Relaxed crystal structures

Ho4PtTl (F-43m), relaxed in r2SCAN:
{"group": "F-43m", "cell": {"a": 13.62}, "sites": [["Ho", "16e", 0.1018, 0.1018, 0.1018], ["Ho", "24f", 0.3106, 0, 0], ["Ho", "24g", 0.5609, 0.25, 0.25], ["Pt", "16e", 0.8933, 0.8933, 0.8933], ["Tl", "16e", 0.337, 0.337, 0.337]]}

Ho4PtAl (F-43m), relaxed in r2SCAN:
{"group": "F-43m", "cell": {"a": 13.45}, "sites": [["Ho", "16e", 0.1037, 0.1037, 0.1037], ["Ho", "24f", 0.3138, 0, 0], ["Ho", "24g", 0.5572, 0.25, 0.25], ["Pt", "16e", 0.8933, 0.8933, 0.8933], ["Al", "16e", 0.3279, 0.3279, 0.3279]]}

Ho4IrAl (F-43m), relaxed in r2SCAN:
{"group": "F-43m", "cell": {"a": 13.371}, "sites": [["Ho", "16e", 0.1011, 0.1011, 0.1011], ["Ho", "24f", 0.3113, 0, 0], ["Ho", "24g", 0.5558, 0.25, 0.25], ["Ir", "16e", 0.8912, 0.8912, 0.8912], ["Al", "16e", 0.3276, 0.3276, 0.3276]]}

Ho5Zr3Ir2Al2 (F-43m), relaxed in r2SCAN:
{"group": "F-43m", "cell": {"a": 13.09}, "sites": [["Ho", "16e", 0.1015, 0.1015, 0.1015], ["Zr", "24f", 0.324, 0, 0], ["Ho", "24g", 0.5504, 0.25, 0.25], ["Ir", "16e", 0.8901, 0.8901, 0.8901], ["Al", "16e", 0.3309, 0.3309, 0.3309]]}

Ho5Sc3Ir2Al2 (F-43m), relaxed in r2SCAN:
{"group": "F-43m", "cell": {"a": 13.139}, "sites": [["Ho", "16e", 0.1024, 0.1024, 0.1024], ["Sc", "24f", 0.3161, 0, 0], ["Ho", "24g", 0.553, 0.25, 0.25], ["Ir", "16e", 0.8912, 0.8912, 0.8912], ["Al", "16e", 0.3312, 0.3312, 0.3312]]}

Ho5Th3Ir2Al2 (F-43m), relaxed in r2SCAN:
{"group": "F-43m", "cell": {"a": 13.511}, "sites": [["Ho", "16e", 0.0999, 0.0999, 0.0999], ["Th", "24f", 0.3136, 0, 0], ["Ho", "24g", 0.5539, 0.25, 0.25], ["Ir", "16e", 0.8902, 0.8902, 0.8902], ["Al", "16e", 0.3242, 0.3242, 0.3242]]}

Ho5Th3Os2Al2 (F-43m), relaxed in r2SCAN:
{"group": "F-43m", "cell": {"a": 13.503}, "sites": [["Ho", "16e", 0.0993, 0.0993, 0.0993], ["Th", "24f", 0.3076, 0, 0], ["Ho", "24g", 0.5565, 0.25, 0.25], ["Os", "16e", 0.8892, 0.8892, 0.8892], ["Al", "16e", 0.3247, 0.3247, 0.3247]]}

Ho5Tm3Ir2Al2 (F-43m), relaxed in r2SCAN:
{"group": "F-43m", "cell": {"a": 13.328}, "sites": [["Ho", "16e", 0.1014, 0.1014, 0.1014], ["Tm", "24f", 0.3119, 0, 0], ["Ho", "24g", 0.5555, 0.25, 0.25], ["Ir", "16e", 0.8913, 0.8913, 0.8913], ["Al", "16e", 0.3284, 0.3284, 0.3284]]}

Ho5Tm3Ir2In2 (F-43m), relaxed in r2SCAN:
{"group": "F-43m", "cell": {"a": 13.487}, "sites": [["Ho", "16e", 0.099, 0.099, 0.099], ["Tm", "24f", 0.3102, 0, 0], ["Ho", "24g", 0.5584, 0.25, 0.25], ["Ir", "16e", 0.891, 0.891, 0.891], ["In", "16e", 0.3336, 0.3336, 0.3336]]}

Ho5Tm3Os2Al2 (F-43m), relaxed in r2SCAN:
{"group": "F-43m", "cell": {"a": 13.321}, "sites": [["Ho", "16e", 0.1001, 0.1001, 0.1001], ["Tm", "24f", 0.3079, 0, 0], ["Ho", "24g", 0.5541, 0.25, 0.25], ["Os", "16e", 0.8882, 0.8882, 0.8882], ["Al", "16e", 0.3275, 0.3275, 0.3275]]}

Ho5Tm3Ir2Ga2 (F-43m), relaxed in r2SCAN:
{"group": "F-43m", "cell": {"a": 13.26}, "sites": [["Ho", "16e", 0.104, 0.104, 0.104], ["Tm", "24f", 0.3113, 0, 0], ["Ho", "24g", 0.5551, 0.25, 0.25], ["Ir", "16e", 0.8922, 0.8922, 0.8922], ["Ga", "16e", 0.3335, 0.3335, 0.3335]]}
